Relaxed point defects in AgInS2 (Pna21)

Each is one defect in a periodic cell, named by the atoms that it adds and removes. Nearby atoms may have rearranged, and its site needn't be the most stable one. Unless it was free, the lattice is the bulk crystal's, which may come from another functional.

One interstitial H atom (Ag12HIn12S24, charge +1), loosely relaxed in r2SCAN:
49
Lattice="-7.0489 0 6.7438 0 -8.2974 6.7438 7.0489 8.2974 6.7438" pbc="T T T"
S 0.748 1.343 2.479
H 0.124 0.282 3.035
Ag -1.101 -1.662 3.589
S -0.51 -5.139 5.839
S -0.636 -1.046 5.94
S 3.006 1.021 5.866
S -4 1.062 5.857
S -0.516 3.168 5.868
S 2.9 5.214 5.956
In 0.549 -3.092 6.728
In -3.002 -1.013 6.743
Ag 0.616 1.052 6.748
Ag 4.168 3.133 6.773
S -6.531 -3.168 9.209
S 0.506 -3.082 9.212
S -3.057 -1.015 9.225
S 4.009 -0.98 9.223
S 0.533 5.185 9.237
S 3.933 7.363 9.155
S -2.96 -5.177 9.266
S 0.584 1.086 9.29
S 4.12 3.114 9.313
S -2.895 3.157 9.339
In -4.123 -7.2 10.126
Ag -0.657 -0.995 10.144
In 2.937 1.07 10.08
In -0.528 3.14 10.11
In 6.469 3.082 10.096
In -0.692 -4.99 10.175
Ag -4.168 -3.121 10.192
Ag 2.88 -3.067 10.172
In -3.889 1.079 10.168
Ag 2.941 5.215 10.168
S 3.006 1.035 12.558
S -0.504 3.125 12.589
S -4.145 -3.054 12.711
S -0.617 -1.044 12.685
S 2.895 5.247 12.704
S -0.632 7.228 12.686
Ag -6.434 -7.297 13.342
In 4.05 -1.02 13.416
In 0.557 -3.068 13.506
In -2.958 -1.026 13.497
Ag 0.644 1.036 13.526
Ag 4.148 3.132 13.453
In 0.529 5.184 13.463
Ag -2.902 -5.125 13.555
S 0.589 1.057 16.069
Ag -0.66 -1.051 16.877

One interstitial H atom (Ag12HIn12S24, charge -1), loosely relaxed in r2SCAN:
49
Lattice="-7.0489 0 6.7438 0 -8.2974 6.7438 7.0489 8.2974 6.7438" pbc="T T T"
S 0.602 1.054 2.672
Ag -0.644 -1.07 3.55
S -3.965 1.075 5.82
S -0.346 -5.199 5.889
S 2.992 1.058 5.895
S -0.522 3.173 5.885
S 2.891 5.196 5.983
S -0.793 -1.045 6.082
Ag 4.269 3.112 6.749
In 0.491 -3.03 6.754
Ag 0.558 0.996 6.775
In -3.303 -1.115 6.859
H -5.237 -1.216 7.438
S 3.989 -0.993 9.225
S 0.505 5.185 9.221
S 4.055 7.328 9.199
S -2.894 -5.166 9.324
S -6.56 -3.134 9.307
S 0.522 -3.137 9.251
S -2.885 -0.974 9.345
S 4.19 3.07 9.305
S 0.628 1.142 9.353
S -2.884 3.081 9.369
In -4.054 -7.225 10.107
In -0.554 -5.176 10.147
In -4.068 1.027 10.147
In 2.983 1.079 10.125
Ag 2.91 5.203 10.07
Ag 2.912 -3.129 10.181
Ag -4.163 -3.039 10.159
Ag -0.49 -0.999 10.22
In 6.524 3.097 10.16
In -0.537 3.164 10.214
S 2.997 1.009 12.6
S 3.074 5.003 12.567
S -0.693 7.292 12.6
S -4.173 -3.018 12.734
S -0.408 3.399 12.661
S -0.592 -0.978 12.769
In 0.536 -3.069 13.495
In -2.976 -0.993 13.489
In 4.063 -1.046 13.461
Ag 0.589 1.228 13.493
Ag 4.322 3.004 13.523
Ag -6.375 -7.379 13.62
Ag -2.923 -5.109 13.552
In 0.817 5.517 13.583
S 0.642 1.086 16.044
Ag -0.641 -0.997 16.82

One interstitial H atom (Ag12HIn12S24, atomic moments summing to 0.6 μB), loosely relaxed in r2SCAN:
49
Lattice="-7.0489 0 6.7438 0 -8.2974 6.7438 7.0489 8.2974 6.7438" pbc="T T T"
S 0.73 1.367 2.475
H 0.136 0.27 3.08
Ag -1.077 -1.614 3.575
S -0.509 -5.139 5.838
S -4.004 1.053 5.849
S -0.612 -1.033 5.92
S 3.016 1.014 5.877
S -0.508 3.17 5.891
S 2.906 5.205 5.96
In 0.568 -3.083 6.725
In -2.983 -1.021 6.73
Ag 0.62 1.052 6.75
Ag 4.169 3.124 6.771
S 3.917 7.363 9.141
S -6.549 -3.175 9.206
S 0.521 -3.076 9.21
S -3.045 -1.032 9.214
S 4.014 -0.987 9.221
S 0.534 5.19 9.242
S -3.011 -5.165 9.262
S 0.58 1.078 9.301
S 4.1 3.125 9.313
S -2.899 3.159 9.349
In -4.147 -7.196 10.117
Ag -0.661 -1.013 10.141
In 2.942 1.063 10.066
In -0.53 3.139 10.104
In 6.451 3.077 10.102
In -0.725 -4.975 10.181
Ag -4.184 -3.104 10.196
Ag 2.877 -3.071 10.175
In -3.907 1.064 10.161
Ag 2.938 5.233 10.173
S 3.01 1.03 12.544
S -0.508 3.125 12.585
S -4.112 -3.069 12.709
S -0.592 -1.028 12.686
S 2.9 5.232 12.7
S -0.621 7.233 12.695
Ag -6.425 -7.289 13.357
In 4.052 -1.025 13.405
In 0.556 -3.063 13.508
In -2.943 -1.031 13.488
Ag 0.652 1.049 13.529
Ag 4.154 3.125 13.468
In 0.537 5.182 13.462
Ag -2.895 -5.15 13.557
S 0.553 1.047 16.064
Ag -0.659 -1.054 16.889

One interstitial Na atom (Ag12In12NaS24, charge +1), loosely relaxed in r2SCAN:
49
Lattice="-7.0489 0 6.7438 0 -8.2974 6.7438 7.0489 8.2974 6.7438" pbc="T T T"
S 0.573 1.046 2.639
Ag -0.674 -1.031 3.527
S 3.219 1.014 5.793
S -0.48 -5.167 5.93
S -3.964 0.944 5.917
S -0.522 3.17 5.943
S 2.889 5.243 5.983
S -0.692 -1.055 6.054
In -3.101 -1.293 6.635
In 0.496 -3.079 6.813
Ag 4.03 3.177 6.906
Ag 1.298 1.789 7.086
Na -1.454 1.029 7.695
S -2.986 -0.969 9.148
S 0.543 -3.151 9.295
S -6.559 -3.096 9.309
S 4.005 -1.035 9.277
S -2.856 3.027 9.272
S 0.47 5.231 9.289
S 4.004 7.277 9.3
S -2.899 -5.199 9.424
S 0.662 1.161 9.443
S 4.161 3.085 9.424
Ag -4.139 -3.068 10.102
In -4.126 1.023 10.09
In -4.082 -7.252 10.169
In -0.54 -5.194 10.18
Ag 2.945 -3.209 10.178
Ag -0.626 -1.08 10.182
In 3.051 1.029 10.224
In 6.527 3.129 10.196
Ag 2.859 5.158 10.174
In -0.551 3.208 10.262
S -4.232 -2.96 12.658
S -0.61 -1.032 12.721
S 2.994 0.982 12.687
S -0.606 3.145 12.713
S 2.792 4.996 12.723
S -0.609 7.267 12.775
Ag -3.059 -4.994 13.417
Ag -6.352 -7.251 13.577
In 0.547 -3.04 13.553
In -2.945 -1.052 13.55
In 4.088 -1.044 13.567
Ag 0.597 1.069 13.585
Ag 4.22 3.012 13.635
In 0.461 5.19 13.583
S 0.614 1.085 16.134
Ag -0.671 -0.973 16.98

One interstitial Na atom (Ag12In12NaS24, charge -1), loosely relaxed in r2SCAN:
49
Lattice="-7.0489 0 6.7438 0 -8.2974 6.7438 7.0489 8.2974 6.7438" pbc="T T T"
S 0.475 1.095 2.626
Ag -0.737 -1.06 3.458
S 4.083 5.062 5.19
S -0.508 -5.078 5.822
S -4.09 0.861 5.773
S 2.806 1.311 5.825
S -0.653 -0.969 6.008
In 0.55 -3.03 6.715
In -3.01 -1.125 6.793
Ag -2.388 2.275 6.782
Ag 0.41 1.216 6.933
Ag 4.124 3.277 6.915
S 3.922 -0.901 9.129
S 4.01 7.206 9.083
S 0.283 -3.08 9.184
S -2.924 2.963 9.184
S -6.561 -3.125 9.285
S -3.144 -1.016 9.274
S 0.347 5.084 9.35
S -2.984 -5.248 9.374
S 4.075 3.128 9.4
S 0.49 1.156 9.475
In -4.108 -7.367 10.015
Ag 2.559 -3.121 10.05
In -4.217 1.063 10.094
In 6.475 3.086 10.077
In -0.643 -5.155 10.22
In 2.86 1.078 10.153
Ag 2.733 5.259 10.178
Ag -4.19 -3.173 10.283
Ag -0.749 -0.944 10.27
In -0.733 3.198 10.468
S -0.385 -4.882 12.625
S 3.12 0.922 12.619
S 2.941 5.124 12.731
S -4.141 -2.944 12.799
S -0.815 -1.097 12.775
S -0.359 7.348 12.792
S -0.322 2.967 12.892
In 4.239 -1.193 13.293
In -3.145 -0.691 13.376
In 1.333 -2.816 13.492
Ag 0.741 0.712 13.526
In 0.575 5.182 13.53
Ag -6.414 -7.063 13.605
Ag 4.19 3.037 13.577
Na -1.809 -3.213 14.441
S 0.551 1.001 16.108
Ag -0.745 -1.09 16.985

One interstitial Na atom (Ag12In12NaS24, atomic moments summing to 0.7 μB), relaxed in r2SCAN:
49
Lattice="-7.0489 0 6.7438 0 -8.2974 6.7438 7.0489 8.2974 6.7438" pbc="T T T"
S 0.5 1.074 2.589
Ag -0.697 -1.065 3.45
S -4.092 0.891 5.818
S 2.759 1.296 5.803
S 3.322 5.186 5.765
S -0.509 -5.093 5.858
S -0.654 -1.019 5.995
In 0.563 -3.051 6.75
In -3.01 -1.125 6.77
Ag 0.371 1.175 6.853
Ag -2.432 2.312 6.91
Ag 4.255 3.073 6.856
S 4.015 -0.93 9.124
S 0.452 -3.125 9.228
S 0.422 5.07 9.23
S 4.002 7.264 9.176
S -6.553 -3.124 9.26
S -3.087 -1 9.256
S -2.865 3.015 9.316
S -2.962 -5.192 9.367
S 0.597 1.007 9.385
S 4.112 3.106 9.375
Ag 2.843 -3.063 10.044
In -4.087 -7.281 10.073
In -4.197 1.049 10.077
In 6.486 3.111 10.122
In -0.61 -5.163 10.156
Ag -0.701 -1.077 10.243
In 2.957 1.051 10.153
Ag 2.801 5.212 10.153
Ag -4.184 -3.116 10.271
In -0.521 3.031 10.279
S -0.441 -4.905 12.603
S 3.069 0.989 12.625
S -0.401 3.052 12.743
S 2.911 5.146 12.701
S -0.459 7.282 12.692
S -4.133 -2.963 12.786
S -0.772 -1.019 12.757
In -3.172 -0.708 13.338
In 0.973 -2.858 13.432
In 4.238 -1.025 13.439
In 0.567 5.186 13.522
Ag -6.445 -7.147 13.555
Ag 0.697 0.867 13.574
Ag 4.176 3.091 13.572
Na -1.93 -3.204 14.494
S 0.584 1.047 16.12
Ag -0.643 -1.096 16.894

One interstitial Li atom (Ag12In12LiS24, charge -1), loosely relaxed in r2SCAN:
49
Lattice="-7.0489 0 6.7438 0 -8.2974 6.7438 7.0489 8.2974 6.7438" pbc="T T T"
S 0.442 1.081 2.628
Ag -0.759 -1.083 3.46
S 4.051 5.097 5.27
S -0.542 -5.096 5.843
S -4.048 0.9 5.781
S 2.796 1.212 5.854
S -0.408 3.375 5.877
S -0.642 -1.005 6.014
In 0.554 -3.068 6.743
In -3.013 -1.122 6.774
Ag -2.556 2.562 6.835
Ag 4.135 3.19 6.888
Ag 0.372 1.199 6.96
S 3.969 7.216 9.103
S 0.265 -3.084 9.212
S 3.876 -0.894 9.196
S -3.032 3.016 9.247
S 0.184 5.078 9.234
S -6.579 -3.146 9.287
S -3.183 -1.026 9.26
S -3.027 -5.228 9.361
S 4.022 3.143 9.398
S 0.421 1.147 9.495
In -4.146 -7.343 10.027
Ag 2.542 -3.084 10.103
In -4.245 1.05 10.111
In 6.421 3.086 10.095
Ag 2.576 5.262 10.067
In -0.684 -5.169 10.205
In 2.801 1.094 10.16
Ag -4.217 -3.15 10.347
Ag -0.81 -0.961 10.308
In -0.803 3.206 10.435
S 3.075 0.939 12.633
S 2.899 5.161 12.654
S -0.826 -1.17 12.817
S -0.339 7.355 12.8
S -4.106 -3.053 12.872
S -0.34 2.961 12.857
In 4.278 -1.12 13.326
In 1.46 -2.893 13.414
In -3.149 -0.785 13.455
In 0.558 5.167 13.533
Ag -6.356 -7.046 13.604
Ag 0.692 0.696 13.554
Ag 4.126 3.088 13.556
Li -1.379 -3.211 14.076
S 0.507 0.999 16.127
Ag -0.774 -1.1 17.01

One interstitial Li atom (Ag12In12LiS24, atomic moments summing to 0.6 μB), relaxed in r2SCAN:
49
Lattice="-7.0489 0 6.7438 0 -8.2974 6.7438 7.0489 8.2974 6.7438" pbc="T T T"
S 0.477 1.05 2.593
Ag -0.735 -1.078 3.438
S -4.095 0.868 5.838
S 2.842 1.145 5.799
S -0.49 -5.081 5.87
S 3.045 5.224 5.907
S -0.608 -1.034 5.983
In -2.976 -1.162 6.733
In 0.632 -3.052 6.751
Ag 0.423 1.179 6.797
Ag 4.153 3.086 6.821
Ag -2.546 2.429 6.929
S 4.038 -1.007 9.143
S 0.271 5.16 9.136
S 0.477 -3.125 9.231
S -3.086 -1.047 9.223
S 3.949 7.245 9.214
S -2.997 -5.198 9.337
S -6.517 -3.112 9.294
S 0.62 1.029 9.331
S -2.892 3.024 9.364
S 4.092 3.113 9.361
In -4.108 -7.275 10.095
In -0.634 -5.166 10.087
Ag 2.854 -3.109 10.131
Ag -0.692 -1.045 10.136
In -4.211 0.993 10.058
In 2.977 1.024 10.116
In 6.462 3.143 10.134
Ag 2.68 5.175 10.08
In -0.502 3.038 10.232
Ag -4.145 -3.132 10.338
S -0.522 -4.957 12.563
S 3.075 1.007 12.594
S 2.877 5.146 12.641
S -0.622 -0.905 12.671
S -0.496 3.143 12.703
S -0.539 7.273 12.74
S -4.001 -3.071 12.87
In 0.688 -2.917 13.396
In -3.015 -0.814 13.364
In 4.154 -1.023 13.483
Ag 4.174 3.123 13.543
Ag -6.459 -7.163 13.556
Ag 0.729 1.068 13.587
In 0.57 5.208 13.556
Li -2.23 -3.355 14.767
S 0.568 1.082 16.115
Ag -0.655 -1 16.967

One interstitial Li atom (Ag24In24LiS48, charge +1), relaxed in r2SCAN:
97
Lattice="-7.0489 -8.2974 -6.7438 -7.0489 8.2974 -6.7438 14.0979 0 -6.7438" pbc="T T T"
S 0.586 1.063 -17.65
In -4.043 1.044 -16.894
Ag 2.972 -3.069 -16.841
Ag -0.653 -1.061 -16.817
In 2.888 1.027 -16.798
S -3.92 1.011 -14.41
S -0.486 3.139 -14.373
S -4.164 -3.078 -14.28
S 2.915 -3.075 -14.293
S -0.596 -1.078 -14.275
S 3.007 1.006 -14.34
S 2.9 5.214 -14.307
S -7.713 -0.992 -14.184
In -10.142 -1.195 -13.619
Ag 4.165 -5.173 -13.463
In 0.567 -3.12 -13.48
In -2.945 -1.069 -13.499
In 4.07 -1.053 -13.454
Ag -6.224 1.103 -13.497
In 0.553 5.202 -13.492
Ag 0.61 1.031 -13.411
Ag -2.868 3.148 -13.45
Ag 4.097 3.132 -13.404
Li -8.646 0.965 -12.102
S -10.018 -0.917 -11.1
S 7.602 -3.156 -10.997
S -6.538 -3.139 -11.001
S 0.521 -3.148 -10.992
S -3.008 -1.031 -11.015
S 4.051 -1.008 -10.979
S -9.863 2.957 -10.965
S 0.502 5.178 -11.005
S 7.606 5.161 -10.975
S 4.031 7.273 -11.021
S 0.637 -7.249 -10.879
S -2.884 -5.211 -10.894
S 4.148 -5.191 -10.915
S -6.427 1.097 -10.904
S 0.643 1.064 -10.871
S 7.684 1.064 -10.886
S -2.886 3.07 -10.907
S 4.169 3.091 -10.872
In -7.587 -5.196 -10.11
In -0.529 -5.205 -10.113
In 6.487 -5.174 -10.107
Ag 10.005 -3.19 -10.115
Ag -4.151 -3.125 -10.096
Ag 2.9 -3.102 -10.054
Ag 6.446 -1.061 -10.078
Ag -0.622 -1.043 -10.077
In -4.024 1.02 -10.125
In 3 1.047 -10.085
In 10.032 1.04 -10.102
In -0.525 3.115 -10.12
In 6.526 3.108 -10.091
Ag -4.14 5.175 -10.135
Ag 2.884 5.181 -10.082
Ag -7.664 -1.092 -10.023
In -7.537 3.176 -10.037
Ag -0.611 7.266 -10.01
S -4 -7.318 -7.632
S -7.54 -5.172 -7.63
S -0.507 -5.177 -7.611
S -4.047 0.994 -7.649
S 3.02 1.009 -7.603
S 10.07 1.015 -7.622
S -7.598 3.119 -7.58
S 6.551 3.126 -7.61
S -0.506 3.177 -7.635
S -4.218 5.073 -7.572
S 2.892 -3.079 -7.507
S -4.173 -3.048 -7.549
S -7.677 -1.063 -7.509
S -0.627 -1.058 -7.529
S 6.423 -1.064 -7.533
S -7.665 7.233 -7.521
Ag -2.947 -5.107 -6.808
In 11.118 -1.046 -6.758
Ag -6.395 -7.263 -6.709
In -6.516 -3.114 -6.734
In 0.536 -3.099 -6.742
In -2.973 -1.036 -6.731
In 4.08 -1.043 -6.722
Ag -6.405 1.023 -6.678
Ag 7.685 1.02 -6.684
Ag 0.625 1.058 -6.711
Ag -2.855 3.041 -6.673
Ag 4.155 3.129 -6.708
In -6.554 5.181 -6.703
In 0.539 5.227 -6.739
S 0.502 -3.092 -4.254
S -3.024 -1.021 -4.254
S 4.06 -1.009 -4.235
S 0.635 1.069 -4.159
S -2.889 3.082 -4.149
In 2.987 1.048 -3.386
Ag -0.656 -0.997 -3.316

One interstitial Cu atom (Ag12CuIn12S24, charge +1), loosely relaxed in r2SCAN:
49
Lattice="-7.0489 0 6.7438 0 -8.2974 6.7438 7.0489 8.2974 6.7438" pbc="T T T"
S 0.626 1.05 2.595
Ag -0.654 -1.017 3.342
S -0.512 -5.154 5.839
S 3.096 1.002 5.828
S -4.072 1.051 5.811
S -0.54 3.181 5.85
S -0.638 -1.027 6.006
S 2.897 5.215 5.995
In -3.133 -1.064 6.584
In 0.562 -3.121 6.7
Ag 0.79 1.237 6.742
Ag 4.137 3.13 6.813
Cu -0.91 -0.257 8.135
S -2.911 -0.913 9.121
S 0.528 -3.184 9.189
S -6.531 -3.116 9.248
S 3.99 -1.032 9.237
S 3.993 7.303 9.248
S -2.899 -5.198 9.306
S -2.935 3.126 9.316
S 4.114 3.093 9.341
S 0.487 5.155 9.275
S 0.562 1.068 9.381
In -4.118 -7.219 10.069
In -0.557 -5.215 10.114
Ag -4.113 -3.098 10.098
In 2.991 1.028 10.108
In -4.067 1.073 10.098
In 6.481 3.12 10.104
Ag 2.872 -3.117 10.218
In -0.611 3.139 10.16
Ag 2.876 5.177 10.159
Ag -0.488 -1.308 10.467
S -4.14 -3.074 12.647
S 3.018 0.996 12.581
S -0.537 3.144 12.628
S 2.854 5.141 12.705
S -0.63 7.257 12.707
S -0.592 -1.025 12.873
Ag -6.448 -7.251 13.536
Ag -2.916 -5.187 13.527
In 0.559 -3.114 13.55
In -2.99 -1.068 13.51
In 4.069 -1.04 13.506
Ag 0.683 1.123 13.549
Ag 4.175 3.066 13.514
In 0.495 5.206 13.504
S 0.57 1.068 16.077
Ag -0.666 -1.04 16.902

One interstitial Cu atom (Ag12CuIn12S24, charge -1), loosely relaxed in r2SCAN:
49
Lattice="-7.0489 0 6.7438 0 -8.2974 6.7438 7.0489 8.2974 6.7438" pbc="T T T"
S 0.52 1.092 2.559
Ag -0.702 -1.017 3.425
S 2.901 0.842 5.795
S -0.77 -5.148 5.937
S -4.121 1.002 5.859
S -0.484 3.148 5.925
S 3.111 5 5.933
S -0.715 -1.076 5.97
In -3.071 -1.039 6.731
Ag 4.217 2.753 6.693
Ag 0.606 0.974 6.826
In 0.368 -3.134 6.853
S 4.031 -1.049 9.063
S -6.635 -3.141 9.243
S -3.069 -0.991 9.186
S 4.127 3.068 9.237
S 3.952 7.295 9.206
S -2.88 3.033 9.323
S 0.495 5.06 9.28
S 0.445 -3.097 9.353
S 0.621 0.941 9.379
S -2.967 -5.169 9.462
In 3.041 0.972 10.009
In -4.121 -7.254 10.14
Ag 2.929 -3.155 10.105
In -4.171 1.06 10.104
In -0.533 2.987 10.135
Ag 2.907 5.12 10.12
In -0.585 -5.172 10.189
In 6.411 3.136 10.218
Ag -4.296 -3.023 10.256
Ag -0.583 -1.043 10.524
In -2.743 -1.438 12.341
S 3.35 1.031 12.474
S -0.436 3.065 12.616
S 2.818 5.223 12.664
S -4.434 -3.365 12.775
S -0.641 7.225 12.793
S 0.289 -0.862 13.059
Ag -6.518 -7.165 13.482
Ag -2.88 -5.214 13.517
In 0.775 -3.202 13.534
In 3.985 -1.129 13.458
In 0.487 5.169 13.509
Ag 1.207 1.497 13.743
Ag 3.897 3.205 13.722
Cu -1.294 -0.778 14.524
S 0.548 1.097 16.177
Ag -0.696 -1.167 17.055

One interstitial Cu atom (Ag12CuIn12S24, atomic moments summing to 0.7 μB), loosely relaxed in r2SCAN:
49
Lattice="-7.0489 0 6.7438 0 -8.2974 6.7438 7.0489 8.2974 6.7438" pbc="T T T"
S 0.525 1.093 2.541
Ag -0.649 -1.032 3.432
S 2.867 1.015 5.783
S -0.619 -5.175 5.899
S -4.028 0.972 5.863
S -0.437 3.138 5.885
S 3.093 5.093 5.936
S -0.64 -1.083 5.978
In 0.45 -3.142 6.825
In -2.991 -1.074 6.75
Ag 4.221 2.901 6.765
Ag 0.565 0.983 6.896
S 4.005 -1.029 9.136
S -6.601 -3.155 9.244
S -3.133 -0.974 9.234
S 4.008 7.273 9.226
S 0.43 -3.077 9.317
S -2.872 3.1 9.31
S 4.131 3.059 9.301
S 0.542 5.091 9.262
S -2.95 -5.198 9.399
S 0.605 0.952 9.419
In -4.075 -7.278 10.137
Ag 2.861 -3.146 10.124
In 3.016 0.993 10.097
In -4.18 1.15 10.064
In -0.521 3.029 10.126
In -0.584 -5.171 10.152
Ag -4.254 -3.131 10.234
In 6.456 3.102 10.174
Ag 2.931 5.14 10.183
Ag -0.85 -1.058 10.382
In -2.985 -1.222 12.504
S 3.155 0.987 12.578
S -0.457 3.11 12.607
S 2.899 5.184 12.72
S -4.296 -3.347 12.771
S -0.069 -0.981 12.842
S -0.57 7.231 12.77
Ag -6.411 -7.205 13.482
Ag -2.792 -5.287 13.524
In 0.771 -3.205 13.525
In 4.098 -1.094 13.486
In 0.553 5.169 13.515
Ag 4.078 3.111 13.63
Ag 0.893 1.287 13.704
Cu -1.392 -0.782 14.525
S 0.582 1.033 16.194
Ag -0.686 -1.184 17.029

One interstitial Be atom (Ag12BeIn12S24, charge +2), loosely relaxed in r2SCAN:
49
Lattice="-7.0489 0 6.7438 0 -8.2974 6.7438 7.0489 8.2974 6.7438" pbc="T T T"
S 0.571 1.038 2.548
Ag -0.686 -1.044 3.376
S -0.525 -5.241 5.845
S -4.051 0.959 5.813
S 2.993 1.015 5.806
S -0.544 3.052 5.808
S -0.644 -1.125 5.928
S 2.903 5.141 5.901
In 0.496 -3.177 6.726
In -3.009 -1.094 6.71
Ag 0.595 0.942 6.739
Ag 4.109 3.065 6.831
S 0.518 -3.132 9.222
S 4.109 -1.074 9.18
S -3.059 -1.048 9.208
S 0.299 5.249 9.206
S 3.955 7.242 9.241
S -2.908 -5.208 9.292
S -6.524 -3.129 9.272
S 0.726 1.176 9.298
S -2.924 3.033 9.29
S 4.101 3.156 9.343
Ag -0.598 -0.895 9.497
In -4.037 -7.244 10.081
In -0.558 -5.206 10.064
Ag 2.905 -3.18 10.099
In -4.133 1.008 10.058
In 3.077 1.06 10.111
In 6.456 3.169 10.125
Ag 2.716 5.228 10.15
Ag -4.14 -3.166 10.153
In -0.626 3.085 10.164
S 3.119 0.963 12.569
S -0.57 3.078 12.622
S -4.187 -3.201 12.684
S 2.892 5.152 12.663
S -0.649 7.09 12.951
Ag 0.725 1.03 13.215
In 0.594 -3.29 13.423
In -3.211 -1.098 13.377
S -0.663 -1.102 13.383
Ag -6.414 -7.312 13.489
Ag -2.898 -5.275 13.51
In 3.984 -1.124 13.522
Ag 4.161 3.112 13.516
In 0.608 5.035 13.558
Be -0.923 -1.396 15.405
S 0.633 1.164 15.913
Ag -0.074 -0.316 17.595

One interstitial Be atom (Ag12BeIn12S24), loosely relaxed in r2SCAN:
49
Lattice="-7.0489 0 6.7438 0 -8.2974 6.7438 7.0489 8.2974 6.7438" pbc="T T T"
S 0.838 1.073 2.628
Ag -0.591 -1.05 3.189
S -4.025 0.989 5.599
S -0.53 3.083 5.746
S -0.465 -5.23 5.831
S -0.662 -1.115 5.78
S 2.912 5.134 5.927
In -3.024 -1.075 6.521
In 0.505 -3.12 6.653
Ag 0.317 0.953 6.85
S 2.884 0.878 6.978
Ag 4.16 3.157 6.977
S -3.321 -0.695 8.954
S 0.375 -3.074 9.143
Be -4.207 1.143 9.117
S -3.142 2.921 9.133
S 0.391 5.109 9.136
S 4.04 7.32 9.054
S -2.863 -5.158 9.191
S -6.459 -3.19 9.214
S 0.414 0.973 9.427
S 4.112 3.171 9.515
S 4.105 -1.261 9.604
In 2.928 0.96 9.803
In -4.089 -7.21 9.871
In -0.499 -5.238 9.994
In -0.725 3.089 9.969
Ag 2.702 -3.365 10.123
Ag -3.986 -2.969 10.05
Ag -0.998 -1.143 10.068
In 6.505 3.085 10.09
Ag 2.758 5.347 10.06
In -2.517 1.028 11.579
S 2.934 0.96 12.395
S -0.598 3.233 12.509
S -4.182 -3.056 12.615
S 2.872 5.149 12.598
S -0.743 -1.184 12.71
S -0.565 7.3 12.727
Ag -2.949 -5.186 13.344
In 4.055 -1.026 13.297
Ag 0.532 1.022 13.276
In 0.559 -3.196 13.408
Ag 4.131 3.007 13.352
In 0.55 5.227 13.482
Ag -6.229 -7.22 13.597
In -2.979 -1.317 13.899
S 0.588 1.087 15.877
Ag -0.443 -0.975 16.929

One interstitial Be atom (Ag12BeIn12S24, charge +1, atomic moments summing to 0.7 μB), loosely relaxed in r2SCAN:
49
Lattice="-7.0489 0 6.7438 0 -8.2974 6.7438 7.0489 8.2974 6.7438" pbc="T T T"
S 0.745 1.099 2.61
Ag -0.608 -1.026 3.251
S -4.052 0.964 5.712
S -0.517 -5.21 5.835
S -0.657 -1.112 5.842
S -0.59 3.158 5.787
S 2.945 5.134 5.934
S 2.908 0.814 6.137
In -3.01 -1.087 6.6
In 0.503 -3.133 6.685
Ag 0.4 1.026 6.656
Ag 4.124 3.001 6.835
S -3.362 -0.713 9.075
Be -4.315 1.115 9.106
S 0.445 5.223 9.122
S -6.534 -3.173 9.205
S 0.403 -3.068 9.181
S 0.6 1.033 9.218
S 4.018 7.309 9.155
S -2.921 -5.143 9.283
S 4.012 -1.161 9.442
S -3.108 2.826 9.361
S 4.097 3.08 9.368
In -0.502 3.144 9.925
In -4.102 -7.215 9.973
In -0.553 -5.202 10.034
Ag -0.844 -1.033 10.009
Ag 2.757 -3.331 10.131
In 2.963 0.992 10.081
In 6.472 3.09 10.1
Ag 2.831 5.233 10.092
Ag -4.148 -3.014 10.162
In -2.31 0.993 11.24
S -0.568 3.19 12.445
S 2.946 0.966 12.565
S 2.88 5.151 12.641
S -4.165 -3.168 12.717
S -0.726 -1.131 12.68
S -0.594 7.269 12.713
In 0.588 -3.147 13.384
In 4.073 -1.064 13.414
Ag 0.517 1.042 13.397
Ag -2.963 -5.289 13.537
Ag 4.135 3.051 13.476
In 0.54 5.206 13.474
Ag -6.347 -7.241 13.575
In -3.028 -1.23 13.741
S 0.58 1.084 15.956
Ag -0.583 -0.957 16.927

One interstitial F atom (Ag12FIn12S24, charge -1), loosely relaxed in r2SCAN:
49
Lattice="-7.0489 0 6.7438 0 -8.2974 6.7438 7.0489 8.2974 6.7438" pbc="T T T"
S 0.646 1.052 2.621
Ag -0.629 -1.039 3.432
S -4.063 0.99 5.84
S -0.457 3.091 5.849
S -0.509 -5.166 5.858
S 3.112 0.861 5.935
S -0.621 -1.03 5.98
S 2.781 5.202 6.033
In 0.532 -3.094 6.736
Ag 4.061 3.099 6.747
In -2.973 -1.017 6.76
Ag 0.741 1.045 6.787
S -6.582 -3.149 9.218
S 0.505 -3.147 9.214
S -3.036 -1.007 9.23
S 4.047 7.311 9.217
S 3.97 -0.961 9.315
S 0.578 1.148 9.333
S 4.157 3.079 9.32
S 0.693 5.17 9.348
S -2.892 -5.214 9.352
S -2.962 3.059 9.353
In -4.08 -7.257 10.104
In -0.524 -5.199 10.141
Ag -4.189 -3.119 10.105
Ag -0.622 -1.018 10.071
In 2.918 1.085 10.135
In 6.495 3.08 10.122
In -0.599 3.211 10.097
Ag 2.897 -3.125 10.232
In -4.054 1.021 10.227
Ag 3.062 5.173 10.249
S -4.221 -3.102 12.629
S -0.531 -0.934 12.6
S 3.027 1.017 12.621
S -0.559 3.187 12.596
S -0.647 7.255 12.712
S 2.915 5.214 12.78
Ag -2.923 -5.21 13.483
In 4.023 -1.09 13.466
Ag 0.628 1.134 13.534
In 0.525 5.213 13.478
Ag -6.433 -7.27 13.57
In 0.328 -3.047 13.602
In -2.811 -1.263 13.583
Ag 4.173 3.092 13.56
F -1.735 -3.023 14.404
S 0.607 1.043 16.084
Ag -0.654 -1.116 16.881
